Relaxed structures from a DFT study of these cases:
- bis(tert-butylimido)bis(dimethylamido)molybdenum adsorbed on a full inhibitor layer of trimethoxy(propyl)silane (bound by Si(nPr)(OMe)3 + H* → SiC5H13O2* + CH4O; 2.8 per nm²) on amorphous SiO2 with 4.1 OH per nm²
- the reaction O-[C5H13O2Si]* + Mo(NtBu)2(NMe2)2 → O-Mo(NtBu)2(NMe2)* + [C5H13O2Si]NMe2 (Mo(NtBu)2(NMe2)2 = bis(tert-butylimido)bis(dimethylamido)molybdenum) at a full inhibitor layer of trimethoxy(propyl)silane (bound by Si(nPr)(OMe)3 + H* → SiC5H13O2* + CH4O; 2.8 per nm²) on amorphous SiO2 with 4.1 OH per nm²
- the reaction O-H* + Mo(NtBu)2(NMe2)2 → O-Mo(NtBu)2(NMe2)* + HNMe2 (Mo(NtBu)2(NMe2)2 = bis(tert-butylimido)bis(dimethylamido)molybdenum) at a full inhibitor layer of trimethoxy(propyl)silane (bound by Si(nPr)(OMe)3 + H* → SiC5H13O2* + CH4O; 2.8 per nm²) on amorphous SiO2 with 4.1 OH per nm²
- bis(tert-butylimido)bis(dimethylamido)molybdenum adsorbed on a full inhibitor layer of trimethoxy(propyl)silane (bound by Si(nPr)(OMe)3 + H* → SiC5H13O2* + CH4O; 2.8 per nm²), less one molecule per cell, on amorphous SiO2 with 4.1 OH per nm²
- the reaction O-H* + Mo(NtBu)2(NMe2)2 → O-Mo(NtBu)2(NMe2)* + HNMe2 (Mo(NtBu)2(NMe2)2 = bis(tert-butylimido)bis(dimethylamido)molybdenum) at a full inhibitor layer of trimethoxy(propyl)silane (bound by Si(nPr)(OMe)3 + H* → SiC5H13O2* + CH4O; 2.8 per nm²), less one molecule per cell, on amorphous SiO2 with 4.1 OH per nm²
- the reaction O-[C5H13O2Si]* + Mo(NtBu)2(NMe2)2 → O-Mo(NtBu)2(NMe2)* + [C5H13O2Si]NMe2 (Mo(NtBu)2(NMe2)2 = bis(tert-butylimido)bis(dimethylamido)molybdenum) at a full inhibitor layer of trimethoxy(propyl)silane (bound by Si(nPr)(OMe)3 + H* → SiC5H13O2* + CH4O; 2.8 per nm²), less one molecule per cell, on amorphous SiO2 with 4.1 OH per nm²

They can include metastable forms and reference structures, such as a clean host or a free molecule. Learned potentials proposed many of the starting structures, and made any amorphous part.

A slab (C32H90MoN4O68Si33), relaxed in r2SCAN+rVV10 with the first 34 atoms held:
228
Lattice="12.0481 0 0 -0.1842 12.0409 0 0 0 32.5" pbc="T T F"
H 6.495 8.504 6
H 1.397 2.37 6.221
H 5.891 4.253 6.189
H 11.44 11.547 6.236
O 0.269 11.591 6.618
O 0.771 2.226 6.933
O 8.161 3.645 7.092
H 10.633 4.226 7.212
Si 6.606 3.958 7.436
Si 6.571 8.685 7.449
Si 0.771 0.764 7.654
O 7.192 10.182 7.744
H 2.94 4.14 7.884
Si 9.444 3.98 8.027
O 5.941 2.668 8.148
O 7.549 7.546 8.092
O 5.076 8.57 8.086
O 2.237 0.405 8.21
O 6.488 5.182 8.481
O 9.145 0.083 8.704
O 11.695 0.874 8.784
O 9.067 5.368 8.81
O 3.884 10.753 8.875
O 9.703 2.679 8.951
Si 7.654 6.183 8.968
Si 7.948 10.878 9.001
Si 3.326 0.06 9.347
Si 10.2 1.178 9.301
Si 4.285 9.267 9.312
O 8.806 9.659 9.647
O 2.968 8.441 9.835
O 6.863 11.426 10.101
O 5.329 9.28 10.562
O 2.308 11.819 10.685
Si 3.013 4.3 9.328
O 3.025 5.895 9.467
O 4.469 1.162 9.66
Si 5.358 2.514 9.658
O 4.374 3.74 9.992
O 1.793 3.606 10.142
O 7.311 6.462 10.517
Si 2.853 7.024 10.577
O 6.537 2.623 10.769
O 10.354 1.109 10.905
Si 9.184 9.481 11.222
O 1.407 6.777 11.282
O 10.654 10.049 11.507
O 11.74 3.293 11.573
O 4.127 7.041 11.596
O 9.04 3.182 11.73
Si 1.308 3.324 11.663
O 9.018 7.965 11.735
Si 7.103 11.492 11.714
Si 10.451 2.381 11.92
Si 4.991 8.396 11.921
Si 7.605 2.455 11.972
Si 7.687 7.062 11.964
Si 1.985 0.3 12.119
O 7.934 0.875 12.065
O 8.152 10.349 12.102
O 1.97 1.932 12.205
O 0.302 11.841 12.359
O 6.418 7.936 12.521
O 1.756 4.573 12.636
O 5.864 11.302 12.745
Si 1.201 6.109 12.752
Si 11.377 10.65 12.82
O 4.022 9.262 12.886
O 8.017 5.9 13.014
O 2.729 11.619 13.232
O 10.708 1.86 13.418
O 7.064 2.856 13.443
O 11.762 6.048 13.398
O 0.182 9.382 13.363
O 1.94 7.214 13.707
Si 3.342 10.294 13.933
O 10.332 11.318 13.88
Si 1.116 8.495 14.34
Si 5.884 11.384 14.387
Si 10.225 0.766 14.502
H 4.418 3.314 14.504
O 9.26 4.166 14.548
H 5.356 4.825 14.477
Si 8.577 5.643 14.516
O 6.13 0.876 14.836
Si 7.312 1.991 14.814
H 3.605 4.86 14.813
O 8.683 1.117 14.85
H 1.222 2.27 14.943
Si 11.311 6.468 14.923
O 9.731 6.758 14.859
H 4.283 7.557 14.936
O 2.265 9.502 14.853
O 4.476 10.808 14.945
C 4.531 4.301 14.964
H 10.02 4.055 15.131
O 7.032 10.472 15.058
H 2.59 1.165 15.251
O 0.103 7.793 15.396
H 9.889 9.4 15.384
O 7.399 5.743 15.602
C 1.975 1.963 15.677
H 6.965 6.626 15.674
O 6.111 8.027 15.769
O 11.047 0.967 15.865
H 2.617 2.815 15.899
C 4.744 7.647 15.92
O 11.62 5.26 15.958
O 7.092 2.89 16.119
Si 6.878 9.385 16.282
O 4.757 4.204 16.366
H 4.711 6.677 16.414
C 9.585 9.504 16.423
H 4.188 8.38 16.507
O 8.352 8.835 16.648
O 0.271 11.032 16.632
H 9.512 10.567 16.664
H 2.308 6.429 16.804
O 1.37 1.548 16.893
Si 0.089 0.547 17.004
H 4.659 1.154 17.065
Si 5.864 3.285 17.139
H 10.343 9.047 17.059
H 9.469 2.714 17.257
H 9.056 4.437 17.275
H 0.77 9.175 17.326
H 2.101 10.351 17.351
C 1.028 10.215 17.52
H 1.778 4.002 17.599
Si 11.763 5.185 17.616
H 4.962 10.22 17.6
H 9.196 6.885 17.713
H 8.974 0.272 17.819
C 9.538 3.634 17.838
C 2.443 6.059 17.83
C 6.037 10.098 17.77
C 5.112 1.755 17.862
H 3.455 5.651 17.862
H 6.419 11.115 17.913
H 7.141 6.022 17.956
O 10.905 3.907 18.13
C 1.461 4.917 18.111
O 11.196 6.591 18.228
H 5.923 1.142 18.278
O 6.431 4.123 18.412
H 5.459 5.953 18.523
H 3.293 2.695 18.553
C 6.457 5.519 18.641
C 9.84 6.837 18.593
H 3.059 7.989 18.629
H 0.805 10.436 18.568
H 2.955 0.219 18.768
C 11.579 0.711 18.759
H 8.988 3.508 18.772
C 2.316 7.208 18.821
H 1.325 7.659 18.774
C 9.091 0.164 18.902
H 11.281 1.751 18.92
H 5.882 8.261 18.905
H 10.513 10.773 18.924
C 4.083 2.055 18.957
C 6.297 9.268 19.035
H 9.8 7.802 19.1
H 1.477 4.678 19.182
H 7.376 9.129 19.158
H 8.18 11.468 19.249
H 0.455 0.598 19.341
H 8.833 1.127 19.35
H 9.477 6.066 19.279
C 10.322 11.791 19.282
C 3.452 0.801 19.547
H 6.783 5.687 19.669
H 4.57 2.626 19.751
H 2.459 6.853 19.846
H 4.208 0.164 20.012
H 3.937 4.936 20.206
H 4.622 9.942 20.24
H 2.708 1.049 20.309
C 5.712 9.899 20.291
H 6.079 10.922 20.415
H 10.385 11.738 20.375
H 11.877 7.891 20.488
H 11.209 5.145 20.62
H 1.931 9.37 20.568
H 0.691 3.086 20.677
H 4.594 7.233 20.762
H 10.923 9.329 20.913
H 0.958 10.774 21.058
H 9.935 4.069 21.226
H 5.984 9.335 21.186
C 3.9 4.724 21.286
C 11.482 8.481 21.317
H 11.499 2.09 21.45
C 1.506 9.899 21.423
H 3.166 3.938 21.455
C 10.736 4.753 21.521
C 0.261 2.8 21.639
H 4.892 4.344 21.569
C 4.519 6.975 21.829
H 10.798 7.852 21.888
N 3.562 5.911 22.04
H 10.3 5.586 22.074
H 2.325 10.246 22.056
H 1.03 2.303 22.234
H 5.523 6.676 22.168
C 0.571 8.974 22.214
C 11.773 4.03 22.384
H 4.229 7.874 22.374
N 0.833 4.9 22.665
N 1.337 7.858 22.703
Mo 1.906 6.232 23.059
H 11.456 10.587 23.079
C -0.003 9.73 23.418
H 10.292 2.935 23.534
C 11.144 3.595 23.713
H 11.403 9.073 24.007
H 0.8 10.097 24.059
H 11.875 3.064 24.324
H 10.8 4.469 24.27
H 2.413 4.099 24.988
N 2.238 6.192 24.997
H 2.081 8.245 25.36
C 2.398 4.931 25.693
C 2.222 7.316 25.907
H 3.338 4.913 26.261
H 1.575 4.763 26.404
H 3.165 7.381 26.469
H 1.41 7.216 26.644

A slab (C32H90MoN4O68Si33), relaxed in r2SCAN+rVV10 with the first 34 atoms held:
228
Lattice="12.0481 0 0 -0.1842 12.0409 0 0 0 32.5" pbc="T T F"
H 6.495 8.504 6
H 1.397 2.37 6.221
H 5.891 4.253 6.189
H 11.44 11.547 6.236
O 0.269 11.591 6.618
O 0.771 2.226 6.933
O 8.161 3.645 7.092
H 10.633 4.226 7.212
Si 6.606 3.958 7.436
Si 6.571 8.685 7.449
Si 0.771 0.764 7.654
O 7.192 10.182 7.744
H 2.94 4.14 7.884
Si 9.444 3.98 8.027
O 5.941 2.668 8.148
O 7.549 7.546 8.092
O 5.076 8.57 8.086
O 2.237 0.405 8.21
O 6.488 5.182 8.481
O 9.145 0.083 8.704
O 11.695 0.874 8.784
O 9.067 5.368 8.81
O 3.884 10.753 8.875
O 9.703 2.679 8.951
Si 7.654 6.183 8.968
Si 7.948 10.878 9.001
Si 3.326 0.06 9.347
Si 10.2 1.178 9.301
Si 4.285 9.267 9.312
O 8.806 9.659 9.647
O 2.968 8.441 9.835
O 6.863 11.426 10.101
O 5.329 9.28 10.562
O 2.308 11.819 10.685
Si 3.022 4.305 9.33
O 3.035 5.899 9.475
O 4.473 1.161 9.663
Si 5.364 2.512 9.66
O 4.383 3.74 9.994
O 1.801 3.613 10.142
O 7.315 6.463 10.52
Si 2.85 7.027 10.587
O 6.559 2.627 10.762
O 10.341 1.085 10.902
Si 9.199 9.479 11.217
O 1.405 6.78 11.286
O 10.667 10.054 11.488
O 11.748 3.264 11.553
O 4.123 7.049 11.607
Si 1.318 3.329 11.664
O 9.026 7.964 11.725
Si 7.108 11.473 11.719
O 9.065 3.166 11.813
Si 10.484 2.335 11.919
Si 4.981 8.408 11.924
O 7.944 0.86 12.048
Si 7.604 2.431 11.981
Si 7.682 7.083 11.965
Si 1.984 0.31 12.117
O 8.169 10.343 12.102
O 1.99 1.942 12.201
O 0.289 11.875 12.331
O 6.415 7.963 12.519
O 1.733 4.58 12.64
Si 1.18 6.118 12.761
Si 11.395 10.659 12.799
O 5.898 11.279 12.78
O 4.007 9.285 12.872
O 7.999 5.947 13.043
O 2.71 11.629 13.241
O 0.242 9.411 13.306
O 10.731 1.844 13.422
O 11.735 6.072 13.391
O 7.063 2.82 13.451
H 9.351 3.871 13.637
O 1.93 7.214 13.717
Si 3.332 10.304 13.936
O 10.347 11.304 13.87
Si 1.114 8.511 14.33
Si 5.899 11.357 14.427
Si 10.251 0.748 14.514
H 4.468 3.306 14.55
O 9.254 4.198 14.539
H 5.366 4.839 14.456
Si 8.562 5.668 14.548
O 8.705 1.106 14.84
Si 7.328 1.969 14.836
H 3.619 4.839 14.814
H 4.443 7.664 14.819
O 6.154 0.851 14.871
Si 11.312 6.479 14.94
O 9.726 6.757 14.91
O 2.268 9.504 14.861
O 4.469 10.812 14.945
H 1.271 2.393 15.027
C 4.561 4.312 14.974
O 7.013 10.438 15.145
H 2.544 1.168 15.295
O 0.059 7.856 15.359
H 9.673 9.314 15.411
C 1.996 2.001 15.749
O 7.406 5.717 15.653
H 7.007 6.604 15.821
O 11.084 0.929 15.862
C 4.777 7.666 15.858
O 6.164 7.997 15.923
H 2.706 2.789 15.997
O 11.787 5.325 15.957
O 7.12 2.892 16.12
H 4.647 6.665 16.268
O 4.811 4.272 16.375
H 4.17 8.375 16.425
Si 6.84 9.411 16.427
C 9.557 9.49 16.479
H 9.635 10.561 16.674
O 0.354 11.057 16.675
O 8.309 8.983 16.945
Si 0.106 0.558 17.035
O 1.355 1.601 16.951
H 9.613 2.904 16.999
H 2.234 6.689 17.034
H 10.349 8.966 17.01
H 4.708 1.228 17.109
Si 5.921 3.353 17.146
H 9.139 4.584 17.292
H 0.794 9.193 17.389
H 2.152 10.339 17.425
H 4.814 10.348 17.478
Si 11.794 5.246 17.602
C 1.074 10.229 17.579
H 8.941 0.273 17.673
C 9.615 3.705 17.736
H 1.861 4.175 17.661
C 5.826 10.097 17.815
C 5.146 1.852 17.898
H 3.432 5.919 18.045
C 2.39 6.252 18.028
O 11.052 6.653 18.009
H 5.782 6.111 18.09
H 6.269 11.046 18.136
O 10.955 3.972 18.151
C 1.473 5.038 18.212
H 7.544 5.998 18.216
H 5.944 1.245 18.347
O 6.525 4.198 18.393
H 3.286 2.771 18.48
H 9.034 3.406 18.606
C 6.602 5.596 18.596
H 0.842 10.465 18.623
H 5.265 8.198 18.681
C 9.015 0.221 18.764
H 3.077 0.28 18.83
C 11.521 0.727 18.76
H 11.236 1.776 18.894
C 4.083 2.189 18.948
H 2.79 8.201 18.909
H 10.414 10.806 18.933
H 9.523 7.597 18.976
C 5.767 9.118 18.997
C 2.177 7.317 19.095
H 1.133 7.635 19.132
H 8.076 11.56 19.126
H 8.766 1.208 19.16
C 10.331 6.9 19.206
C 10.215 11.841 19.239
H 1.456 4.729 19.264
H 6.784 8.824 19.282
H 0.362 0.595 19.39
C 3.476 0.953 19.594
H 9.901 5.979 19.614
H 4.523 2.831 19.72
H 6.53 5.789 19.669
H 10.983 7.351 19.962
H 4.027 9.992 19.953
H 2.444 6.931 20.083
H 4.224 0.401 20.168
C 5.045 9.69 20.208
H 2.658 1.216 20.268
H 10.2 11.838 20.334
H 6.669 1.283 20.475
H 7.788 3.343 20.463
H 5.563 10.574 20.585
H 0.18 2.625 20.732
H 8.851 9.765 20.667
H 4.986 8.96 21.019
H 11.242 10.163 21.417
C 8.136 3.238 21.499
C 6.864 1.195 21.553
H 1.569 3.349 21.563
H 9.148 3.636 21.578
H 8.794 8.235 21.563
C 8.631 9.314 21.636
C 0.508 3.104 21.655
H 6.902 0.137 21.814
H 0.734 0.348 21.802
H -0.054 4.033 21.775
N 8.11 1.844 21.902
H 7.58 9.49 21.869
H 6.008 1.65 22.075
H 7.473 3.856 22.124
H 11.217 8.625 22.301
C 11.001 9.695 22.373
H 2.137 1.081 22.608
C 1.066 0.88 22.695
C 9.527 9.917 22.728
C 0.281 2.183 22.861
N 9.232 11.32 22.852
N 10.922 1.903 22.978
Mo 9.408 1.021 23.129
H 11.644 10.128 23.14
H 0.9 0.234 23.558
H 9.445 8.178 24.026
C 0.73 2.896 24.144
H 1.796 3.131 24.092
C 9.22 9.246 24.073
H 0.175 3.827 24.275
H 8.166 9.367 24.328
H 9.82 9.698 24.864
N 8.837 1.273 24.994
H 0.555 2.261 25.013
H 7.385 11.643 24.972
H 9.997 2.976 25.365
C 7.899 0.386 25.651
C 9.28 2.335 25.872
H 7.013 0.937 25.996
H 8.433 2.953 26.202
H 8.172 11.954 26.533
H 9.754 1.923 26.776

A slab (C32H90MoN4O68Si33), relaxed in r2SCAN+rVV10 with the first 34 atoms held:
228
Lattice="12.0481 0 0 -0.1842 12.0409 0 0 0 32.5" pbc="T T F"
H 6.495 8.504 6
H 1.397 2.37 6.221
H 5.891 4.253 6.189
H 11.44 11.547 6.236
O 0.269 11.591 6.618
O 0.771 2.226 6.933
O 8.161 3.645 7.092
H 10.633 4.226 7.212
Si 6.606 3.958 7.436
Si 6.571 8.685 7.449
Si 0.771 0.764 7.654
O 7.192 10.182 7.744
H 2.94 4.14 7.884
Si 9.444 3.98 8.027
O 5.941 2.668 8.148
O 7.549 7.546 8.092
O 5.076 8.57 8.086
O 2.237 0.405 8.21
O 6.488 5.182 8.481
O 9.145 0.083 8.704
O 11.695 0.874 8.784
O 9.067 5.368 8.81
O 3.884 10.753 8.875
O 9.703 2.679 8.951
Si 7.654 6.183 8.968
Si 7.948 10.878 9.001
Si 3.326 0.06 9.347
Si 10.2 1.178 9.301
Si 4.285 9.267 9.312
O 8.806 9.659 9.647
O 2.968 8.441 9.835
O 6.863 11.426 10.101
O 5.329 9.28 10.562
O 2.308 11.819 10.685
Si 3.013 4.299 9.328
O 3.023 5.894 9.465
O 4.469 1.162 9.66
Si 5.359 2.513 9.659
O 4.376 3.741 9.992
O 1.795 3.6 10.141
O 7.308 6.464 10.515
Si 2.855 7.023 10.575
O 6.537 2.62 10.771
O 10.355 1.109 10.906
Si 9.184 9.478 11.223
O 1.409 6.782 11.279
O 10.654 10.046 11.509
O 11.741 3.29 11.573
O 4.13 7.039 11.592
O 9.039 3.182 11.733
Si 1.309 3.322 11.664
O 9.018 7.961 11.735
Si 7.101 11.49 11.714
Si 10.451 2.38 11.921
Si 4.99 8.395 11.921
Si 7.605 2.454 11.975
Si 7.684 7.061 11.964
Si 1.987 0.297 12.122
O 7.933 0.873 12.069
O 8.15 10.347 12.101
O 1.97 1.929 12.209
O 0.304 11.837 12.361
O 6.418 7.939 12.523
O 1.757 4.573 12.633
Si 1.204 6.11 12.747
O 5.859 11.303 12.742
Si 11.377 10.648 12.822
O 4.018 9.255 12.887
O 8.002 5.895 13.013
O 2.734 11.614 13.233
O 10.709 1.859 13.418
O 7.061 2.853 13.446
O 11.761 6.051 13.381
O 0.182 9.38 13.368
O 1.943 7.215 13.702
Si 3.345 10.288 13.936
O 10.328 11.316 13.879
Si 1.118 8.491 14.342
Si 5.888 11.383 14.384
Si 10.229 0.766 14.504
H 4.386 3.339 14.544
H 5.313 4.857 14.529
Si 8.566 5.649 14.515
O 9.243 4.168 14.557
O 6.133 0.873 14.84
Si 7.314 1.991 14.818
O 9.727 6.763 14.835
O 8.689 1.122 14.861
H 3.568 4.873 14.9
Si 11.304 6.466 14.905
O 2.265 9.499 14.858
O 4.484 10.799 14.947
H 1.437 2.158 15.012
C 4.501 4.318 15.022
O 7.05 10.477 15.041
H 10.017 4.067 15.124
H 4.257 7.606 15.056
H 2.635 0.909 15.45
O 0.104 7.781 15.392
H 10.037 9.393 15.443
O 7.393 5.758 15.606
H 6.961 6.642 15.683
C 2.095 1.791 15.809
O 6.12 8.057 15.817
O 11.068 0.96 15.858
O 11.597 5.246 15.928
C 4.751 7.713 16.023
H 2.821 2.567 16.052
O 7.091 2.889 16.124
Si 6.941 9.4 16.277
O 4.755 4.196 16.416
C 9.63 9.517 16.444
H 4.714 6.756 16.543
H 4.229 8.474 16.607
O 8.411 8.798 16.567
H 9.488 10.585 16.635
O 0.249 11.008 16.658
H 2.298 6.466 16.805
Si 0.06 0.519 17.035
O 1.359 1.5 16.989
H 4.731 1.118 17.12
H 9.522 2.633 17.178
Si 5.883 3.284 17.166
H 10.341 9.117 17.168
H 9.027 4.332 17.292
H 0.739 9.137 17.32
H 1.794 4.018 17.458
H 2.048 10.331 17.457
Si 11.757 5.146 17.583
C 0.969 10.174 17.56
H 5.176 10.47 17.642
H 9.182 6.847 17.72
C 9.56 3.527 17.804
C 2.426 6.062 17.819
C 6.217 10.163 17.801
C 5.147 1.754 17.911
H 3.444 5.671 17.853
C 1.467 4.887 18.038
H 7.033 6.076 17.959
H 6.767 11.094 17.996
O 10.917 3.852 18.081
O 11.183 6.538 18.222
H 9.341 0.276 18.313
H 5.957 1.172 18.371
O 6.475 4.128 18.424
H 3.283 2.67 18.509
H 5.403 5.892 18.648
C 9.827 6.765 18.598
H 0.682 10.359 18.601
C 11.418 0.702 18.74
H 9.039 3.328 18.743
C 6.432 5.518 18.681
H 3.009 7.963 18.7
H 3.007 0.193 18.829
C 2.263 7.174 18.845
H 1.274 7.626 18.781
H 5.812 8.296 18.825
H 11.311 1.778 18.914
H 10.045 10.941 18.935
C 4.078 2.071 18.963
C 6.333 9.242 19.023
C 9.918 12.024 19.048
H 1.505 4.573 19.088
H 9.785 7.71 19.144
H 7.386 8.977 19.172
H 9.466 5.966 19.253
H 0.144 0.374 19.447
C 3.461 0.83 19.594
H 4.526 2.691 19.745
H 6.824 5.689 19.686
H 2.375 6.788 19.863
H 4.214 0.241 20.122
H 4.691 10.011 20.214
H 2.679 1.096 20.311
H 3.78 4.855 20.331
C 5.772 9.868 20.293
C 9.592 0.292 20.45
H 11.911 8.127 20.419
H 6.222 10.848 20.472
H 9.395 1.361 20.562
H 2.049 9.454 20.598
H 0.02 3.689 20.729
H 11.326 5.296 20.708
H 8.486 11.792 20.676
H 4.53 7.127 20.75
H 11.035 9.628 20.796
H 10.319 3.847 20.925
H 1.16 10.928 21.041
H 10.336 0.016 21.203
C 11.281 4.306 21.167
C 11.517 8.745 21.228
H 5.965 9.244 21.168
C 3.687 4.706 21.419
C 1.625 10.017 21.432
H 2.899 3.978 21.602
H 4.642 4.283 21.767
C 4.403 6.958 21.831
H 10.761 8.167 21.764
N 3.393 5.954 22.086
H 2.437 10.308 22.102
H 5.381 6.651 22.233
C 0.593 9.162 22.183
H 4.13 7.909 22.289
C 11.464 4.416 22.682
N 1.257 8 22.703
H 10.272 6.215 22.845
H 0.289 2.439 22.878
N 0.663 5.078 22.957
H 11.556 10.862 22.99
H 10.579 2.477 23.107
H 9.359 4.718 23.131
Mo 1.805 6.397 23.168
C 11.511 3.013 23.304
C 10.315 5.223 23.297
C 0.012 9.963 23.355
H 11.342 9.356 23.909
H 0.807 10.268 24.039
H 11.655 3.078 24.384
H 10.468 5.343 24.371
N 2.24 6.483 25.085
H 2.564 8.55 25.136
H 1.925 4.434 25.388
C 2.574 7.692 25.805
C 2.207 5.323 25.951
H 3.572 7.618 26.261
H 3.189 5.143 26.412
H 1.856 7.876 26.619
H 1.481 5.463 26.766

A slab (C20H60O68Si33), relaxed in r2SCAN+rVV10 with the first 34 atoms held:
181
Lattice="12.0481 0 0 -0.1842 12.0409 0 0 0 30" pbc="T T F"
H 6.495 8.504 6
H 1.397 2.37 6.221
H 5.891 4.253 6.189
H 11.44 11.547 6.235
O 0.269 11.591 6.618
O 0.771 2.226 6.933
O 8.161 3.645 7.092
H 10.633 4.226 7.212
Si 6.606 3.958 7.436
Si 6.571 8.685 7.449
Si 0.771 0.764 7.654
O 7.192 10.182 7.744
H 2.94 4.14 7.884
Si 9.444 3.98 8.027
O 5.941 2.668 8.148
O 7.549 7.546 8.092
O 5.076 8.57 8.086
O 2.237 0.405 8.21
O 6.488 5.182 8.481
O 9.145 0.083 8.704
O 11.695 0.874 8.784
O 9.067 5.368 8.81
O 3.884 10.753 8.875
O 9.703 2.679 8.951
Si 7.654 6.183 8.968
Si 7.948 10.878 9.001
Si 3.326 0.06 9.346
Si 10.2 1.178 9.301
Si 4.285 9.267 9.312
O 8.806 9.659 9.647
O 2.968 8.441 9.835
O 6.863 11.426 10.101
O 5.329 9.28 10.562
O 2.308 11.819 10.685
Si 3.013 4.302 9.327
O 3.034 5.897 9.465
O 4.47 1.161 9.66
Si 5.357 2.513 9.658
O 4.371 3.738 9.992
O 1.789 3.616 10.141
O 7.307 6.464 10.516
Si 2.855 7.024 10.576
O 6.535 2.623 10.771
O 10.351 1.108 10.905
Si 9.186 9.474 11.221
O 1.408 6.781 11.274
O 10.655 10.043 11.501
O 11.734 3.293 11.567
O 4.125 7.043 11.599
O 9.036 3.18 11.733
Si 1.301 3.33 11.661
O 9.012 7.96 11.738
Si 7.107 11.486 11.717
Si 10.448 2.379 11.92
Si 4.986 8.4 11.92
Si 7.603 2.451 11.973
Si 7.679 7.059 11.967
Si 1.978 0.308 12.114
O 7.934 0.872 12.06
O 8.16 10.347 12.103
O 1.968 1.94 12.2
O 0.291 11.855 12.338
O 6.413 7.94 12.526
O 1.739 4.578 12.638
Si 1.19 6.116 12.744
Si 11.385 10.653 12.806
O 5.886 11.285 12.768
O 4.011 9.277 12.869
O 7.996 5.893 13.017
O 2.714 11.629 13.235
O 0.216 9.395 13.328
O 10.712 1.855 13.415
O 7.064 2.841 13.447
O 11.741 6.083 13.365
O 1.937 7.209 13.707
Si 3.335 10.302 13.925
O 10.346 11.308 13.881
Si 1.12 8.501 14.325
H 5.346 4.833 14.442
Si 5.892 11.37 14.411
Si 10.238 0.759 14.5
H 4.458 3.294 14.518
O 9.27 4.162 14.534
Si 8.568 5.632 14.515
O 8.693 1.1 14.845
Si 7.324 1.977 14.817
H 3.6 4.819 14.8
O 9.712 6.76 14.847
H 4.46 7.687 14.793
O 6.142 0.863 14.857
Si 11.295 6.491 14.896
O 2.269 9.501 14.851
O 4.468 10.811 14.939
H 1.344 2.369 15.023
C 4.545 4.295 14.953
H 10.026 4.054 15.122
O 7.014 10.452 15.122
H 2.534 1.076 15.333
H 9.633 9.283 15.344
O 0.081 7.821 15.367
O 7.403 5.714 15.615
C 2.03 1.946 15.765
H 7.008 6.606 15.76
C 4.795 7.663 15.83
O 11.064 0.965 15.86
O 11.657 5.271 15.903
O 6.178 8.007 15.906
H 2.782 2.693 16.016
O 7.122 2.888 16.115
H 4.677 6.649 16.209
O 4.792 4.239 16.354
H 4.181 8.346 16.42
Si 6.843 9.428 16.402
C 9.556 9.488 16.411
H 9.66 10.562 16.571
O 0.332 11.074 16.654
H 2.211 6.704 16.915
O 8.315 9.02 16.933
H 10.357 8.967 16.93
Si 0.084 0.572 17.029
O 1.342 1.605 16.961
Si 5.928 3.362 17.137
H 4.785 1.191 17.206
H 9.453 2.857 17.268
H 0.876 9.227 17.342
H 9.079 4.587 17.388
H 2.178 10.436 17.365
H 1.828 4.181 17.481
C 1.109 10.274 17.536
H 4.793 10.293 17.462
Si 11.761 5.246 17.558
H 8.95 0.215 17.682
C 5.827 10.126 17.784
C 9.559 3.745 17.894
H 3.426 5.882 17.865
C 2.393 6.237 17.891
C 5.169 1.887 17.962
H 5.73 6.129 17.998
O 11.043 6.663 17.957
H 6.213 11.12 18.033
C 1.467 5.029 18.074
O 10.941 3.981 18.156
H 7.488 6.09 18.192
O 6.54 4.253 18.349
H 3.257 2.787 18.391
H 5.963 1.348 18.496
C 6.549 5.653 18.54
H 0.885 10.489 18.587
C 9.023 0.107 18.769
C 11.509 0.697 18.766
H 9.037 3.578 18.836
H 2.885 8.141 18.819
H 5.403 8.256 18.78
H 10.465 10.742 18.841
H 11.193 1.73 18.943
C 4.053 2.276 18.938
H 9.562 7.665 18.939
H 3.062 0.355 18.956
C 2.242 7.275 18.995
C 5.856 9.223 19.025
H 1.496 4.684 19.114
H 1.213 7.632 19.068
H 8.109 11.4 19.082
H 8.736 1.066 19.208
C 10.367 6.964 19.167
C 10.24 11.748 19.213
H 6.895 9.005 19.296
H 0.36 0.573 19.382
H 6.43 5.856 19.607
H 9.939 6.066 19.622
C 3.457 1.082 19.67
H 4.441 2.997 19.665
H 11.052 7.428 19.884
H 2.519 6.849 19.963
H 4.092 10.054 19.974
C 5.134 9.832 20.218
H 4.211 0.578 20.278
H 2.639 1.385 20.328
H 10.248 11.672 20.305
H 5.606 10.771 20.517
H 5.143 9.16 21.079
